Relaxed surfaces of Mo2Ru5Zn3 (Cmcm)

Miller indices refer to the conventional cell with roughly a = 5.4 Å, b = 9.4 Å, c = 21.6 Å. A slab's termination, or an adsorbate's site, needn't be the most stable one. Unless it was free, the lattice is the bulk crystal's, which may come from another functional.

A (001) slab (8 Mo, 20 Ru and 12 Zn atoms), relaxed in RPBE:
40
Lattice="5.5303 0 0 -2.7729 4.7849 0 0 0 34.5652" pbc="T T F"
Zn -0.003 1.582 7.293
Zn -1.404 3.996 7.289
Zn 1.387 3.994 7.293
Ru 2.771 1.59 7.498
Ru 1.367 0.784 9.563
Ru 4.172 0.783 9.602
Ru 2.764 3.209 9.563
Mo 0 3.187 9.687
Ru -0.013 1.586 11.759
Mo 2.777 1.587 11.776
Mo -1.402 3.995 11.757
Ru 1.378 4.001 11.759
Mo 0.003 3.185 13.793
Ru 4.135 0.804 13.94
Ru 1.412 0.81 13.974
Ru 2.764 3.157 13.974
Zn -0.008 1.607 16.146
Zn -1.382 3.983 16.147
Zn 1.363 3.986 16.146
Ru 2.763 1.595 16.246
Ru -0.005 3.19 18.319
Zn 1.395 0.799 18.42
Zn 4.139 0.802 18.418
Zn 2.766 3.178 18.42
Ru -0.007 1.628 20.591
Ru -1.378 3.981 20.625
Ru 1.346 3.975 20.591
Mo 2.754 1.6 20.772
Ru 1.379 0.784 22.807
Mo 4.159 0.79 22.808
Mo -0.019 3.198 22.79
Ru 2.771 3.198 22.807
Mo 2.758 1.598 24.879
Ru -0.007 1.576 25.002
Ru -1.414 4.002 24.963
Ru 1.391 4.001 25.002
Ru -0.014 3.195 27.067
Zn 1.37 0.791 27.272
Zn 4.161 0.789 27.276
Zn 2.76 3.203 27.272

A (001) slab with C added as an adsorbate (1 C, 8 Mo, 20 Ru and 12 Zn atoms), relaxed in RPBE with the first 32 atoms held:
41
Lattice="2.7574 4.7849 0 -5.5303 0 0 0 0 34.5652" pbc="T T F"
Zn -0.003 1.582 6.043
Zn -1.404 3.996 6.039
Zn 1.387 3.994 6.043
Ru -2.759 1.59 6.248
Ru -4.163 0.784 8.313
Ru -2.766 3.209 8.313
Ru -1.359 0.783 8.352
Mo 0 3.187 8.437
Mo -2.754 1.587 10.526
Ru -0.013 1.586 10.509
Mo -1.402 3.995 10.507
Ru 1.378 4.001 10.509
Mo 0.003 3.185 12.543
Ru -4.119 0.81 12.724
Ru -1.395 0.804 12.69
Ru -2.766 3.157 12.724
Zn -0.008 1.607 14.896
Zn -1.382 3.983 14.897
Zn 1.363 3.986 14.896
Ru -2.768 1.595 14.996
Ru -0.005 3.19 17.069
Zn -4.136 0.799 17.17
Zn -1.391 0.802 17.168
Zn -2.765 3.178 17.17
Ru -0.007 1.628 19.341
Ru 1.346 3.975 19.341
Ru -1.378 3.981 19.375
Mo -2.776 1.6 19.522
Mo -0.019 3.198 21.54
Ru -4.151 0.784 21.557
Mo -1.371 0.79 21.558
Ru -2.76 3.198 21.557
Mo -2.788 1.606 23.642
Ru 0 1.599 23.729
Ru -1.392 3.989 23.698
Ru 1.374 3.983 23.729
Zn -1.306 0.753 25.92
Ru 0.026 3.172 25.977
Zn -4.142 0.847 26.074
Zn -2.809 3.159 26.074
C -1.065 3.801 27.185

A (001) slab with C added as an adsorbate (1 C, 8 Mo, 20 Ru and 12 Zn atoms), relaxed in RPBE with the first 32 atoms held:
41
Lattice="2.7574 4.7849 0 -5.5303 0 0 0 0 34.5652" pbc="T T F"
Zn -0.003 1.582 6.043
Zn -1.404 3.996 6.039
Zn 1.387 3.994 6.043
Ru -2.759 1.59 6.248
Ru -4.163 0.784 8.313
Ru -2.766 3.209 8.313
Ru -1.359 0.783 8.352
Mo 0 3.187 8.437
Mo -2.754 1.587 10.526
Ru -0.013 1.586 10.509
Mo -1.402 3.995 10.507
Ru 1.378 4.001 10.509
Mo 0.003 3.185 12.543
Ru -4.119 0.81 12.724
Ru -1.395 0.804 12.69
Ru -2.766 3.157 12.724
Zn -0.008 1.607 14.896
Zn -1.382 3.983 14.897
Zn 1.363 3.986 14.896
Ru -2.768 1.595 14.996
Ru -0.005 3.19 17.069
Zn -4.136 0.799 17.17
Zn -1.391 0.802 17.168
Zn -2.765 3.178 17.17
Ru -0.007 1.628 19.341
Ru 1.346 3.975 19.341
Ru -1.378 3.981 19.375
Mo -2.776 1.6 19.522
Mo -0.019 3.198 21.54
Ru -4.151 0.784 21.557
Mo -1.371 0.79 21.558
Ru -2.76 3.198 21.557
Mo -2.771 1.596 23.601
Ru -0.016 1.59 23.686
Ru -1.388 4.017 23.725
Ru 1.345 4 23.753
Zn -2.778 3.267 25.901
Ru -0.018 3.401 26.025
Zn -4.218 0.98 26.064
Zn -1.331 0.951 26.06
C -0.049 4.588 27.294
